Relaxed structures from a DFT study of the aqueous cleavage of the Si-F bond of Si(OH)3-F by NH3; 3 further explicit waters

They can include metastable forms and fragments. Learned potentials proposed many of the starting structures.

The reactants' complex (1 F, 12 H, 1 N, 6 O and 1 Si atoms, singlet), relaxed in B3LYP-D4 in a continuum of water:
21
pbc="F F F"
O -3.523 -0.809 -0.098
Si -1.884 -0.715 -0.257
O -1.292 0.674 -0.724
O -1.355 -1.283 1.185
F -1.502 -1.857 -1.368
N 0.207 1.976 1.05
O 0.928 0.637 -2.158
O 2.434 -1.027 -0.631
O 1.223 -0.605 1.743
H -4.061 -0.469 -0.827
H 0.736 0.31 -3.049
H -0.417 -1.09 1.435
H 0.866 2.615 0.594
H -0.328 2.494 1.754
H -0.45 1.529 0.323
H 2.306 -1.934 -0.949
H 0.047 0.641 -1.676
H 1.896 -0.459 -1.244
H 1.71 -1.008 2.477
H 1.733 -0.82 0.915
H 0.727 1.2 1.503

The products' complex (1 F, 12 H, 1 N, 6 O and 1 Si atoms, singlet), relaxed in B3LYP-D4 in a continuum of water:
21
pbc="F F F"
O -0.667 -1.125 1.375
Si 0.64 -1.555 0.54
O 0.592 -1.51 -1.059
O 1.091 -3.005 1.111
F 0.197 0.605 -2.259
N 1.931 -0.345 1.025
O -2.325 1.026 -1.769
O -1.75 1.226 0.853
O 0.842 1.984 -0.09
H -1.117 -0.244 1.211
H 0.426 -0.636 -1.587
H 1.736 -3.541 0.625
H 2.854 -0.55 0.619
H 1.649 0.614 0.681
H 2.061 -0.28 2.043
H -2.82 0.226 -2.001
H -1.381 0.839 -2.032
H -2.095 1.172 -0.081
H -2.481 1.551 1.4
H 0.64 1.574 -0.971
H -0.022 1.974 0.367

An intermediate (1 F, 12 H, 1 N, 6 O and 1 Si atoms, singlet), relaxed in B3LYP-D4 in a continuum of water:
21
pbc="F F F"
O 0.88 -1.283 0.724
Si 1.467 -0.378 -0.56
O 0.427 0.094 -1.788
O 3.014 0.241 -0.499
F 1.96 -1.776 -1.415
N 0.907 1.201 0.406
O -1.313 -0.966 2.376
O -2.038 1.397 1.097
O -2.266 0.712 -1.59
H 1.013 -2.238 0.627
H -1.891 -1.725 2.211
H 3.685 -0.314 -0.922
H -0.106 1.251 0.609
H 0.464 -0.477 -2.571
H 1.142 2.053 -0.112
H -1.909 0.547 1.575
H -0.529 -1.11 1.795
H -2.238 1.136 0.169
H -2.744 -0.114 -1.76
H -1.313 0.476 -1.679
H 1.387 1.273 1.308

A reactant or product on its own (5 H, 1 N, 3 O and 1 Si atoms, singlet), relaxed in B3LYP-D4 in a continuum of water:
10
pbc="F F F"
N -0.417 1.092 0.897
Si 0.075 -0.104 -0.197
O 1.586 -0.743 -0.027
O -1.065 -1.28 -0.042
O 0.206 0.508 -1.717
H -0.84 0.843 1.788
H 0.068 1.985 0.951
H 1.81 -1.15 0.822
H -0.874 -2.156 -0.409
H -0.549 1.004 -2.066
